Relaxed structures: Al0.25Ga0.75As0.125P0.875/GaAs0.25P0.75 on GaP(001)

Each layer is strained to the substrate's lattice, and an alloy is one quasirandom cell.

A superlattice of the two layers (Al6As9Ga42P39), relaxed in r2SCAN:
96
Lattice="7.6863 0 0 0 7.6863 0 0 0 33.0995" pbc="T T T"
Ga 3.856 3.853 0.683
Al 7.677 3.882 0.734
Al 0.005 7.647 0.711
Ga 3.84 7.678 0.661
P 5.748 7.672 2.04
P 1.942 3.858 2.061
P 5.748 3.858 2.079
P 1.94 7.672 2.058
Ga 1.969 1.923 3.401
Ga 5.72 1.908 3.392
Ga 5.748 5.779 3.444
Ga 1.94 5.764 3.452
P 3.852 1.91 4.806
As 7.68 1.905 4.8
P 3.851 5.774 4.826
P 7.681 5.775 4.8
Ga 3.847 0.002 6.199
Ga 3.887 3.838 6.156
Ga 7.645 3.881 6.185
Al 0.001 7.643 6.229
P 5.758 3.847 7.577
As 1.932 3.852 7.579
P 1.931 7.679 7.578
P 5.759 7.68 7.58
Ga 5.762 1.92 8.943
Ga 1.924 1.88 8.977
Al 1.927 5.81 8.991
Ga 5.752 5.765 8.951
P 3.851 1.911 10.33
P 7.679 1.912 10.325
P 3.85 5.773 10.332
P 7.675 5.774 10.33
Al 7.676 0.002 11.704
Al 0.003 3.84 11.682
Ga 3.841 3.848 11.68
Ga 3.858 7.68 11.704
P 5.761 3.846 13.035
P 1.926 3.847 13.051
P 1.927 7.681 13.057
P 5.763 7.682 13.077
Ga 1.969 1.922 14.41
Ga 5.718 1.938 14.402
Ga 5.766 5.748 14.425
Ga 1.921 5.763 14.433
P 3.85 1.934 15.809
As 7.681 1.934 15.808
P 3.85 5.753 15.785
P 7.68 5.751 15.805
Ga 3.884 7.672 17.135
Ga -0.001 3.885 17.235
Ga 3.844 3.858 17.179
Ga 7.641 7.644 17.188
P 1.94 3.86 18.571
P 5.747 3.857 18.57
As 1.937 7.673 18.565
P 5.745 7.672 18.566
Ga 5.719 1.922 19.913
Ga 1.966 1.964 19.949
Ga 1.933 5.726 19.993
Ga 5.751 5.764 19.953
P 3.851 1.928 21.343
As 7.678 1.927 21.338
P 3.851 5.759 21.34
P 7.677 5.758 21.322
Ga 3.851 3.853 22.709
Ga 7.679 3.895 22.74
Ga -0.001 7.633 22.732
Ga 3.843 7.677 22.701
P 1.928 3.867 24.08
P 5.758 3.867 24.081
P 1.927 7.662 24.08
P 5.758 7.663 24.081
Ga 1.92 1.921 25.4
Ga 5.765 1.928 25.393
Ga 1.927 5.765 25.488
Ga 5.758 5.758 25.478
P 3.849 5.756 26.847
P 7.678 5.758 26.85
As 3.848 1.93 26.85
As 7.68 1.93 26.851
Ga 3.884 7.634 28.233
Ga 7.643 7.643 28.244
Ga 3.844 3.897 28.271
Ga 7.684 3.888 28.278
P 1.927 3.869 29.639
P 5.758 3.865 29.639
As 1.927 7.666 29.643
P 5.757 7.664 29.641
Ga 5.722 1.925 30.975
Ga 1.965 1.969 31.013
Ga 5.764 5.762 31.035
Ga 1.919 5.722 31.076
P 3.852 1.933 32.404
As 7.678 1.931 32.408
P 3.851 5.756 32.406
P 7.676 5.755 32.424
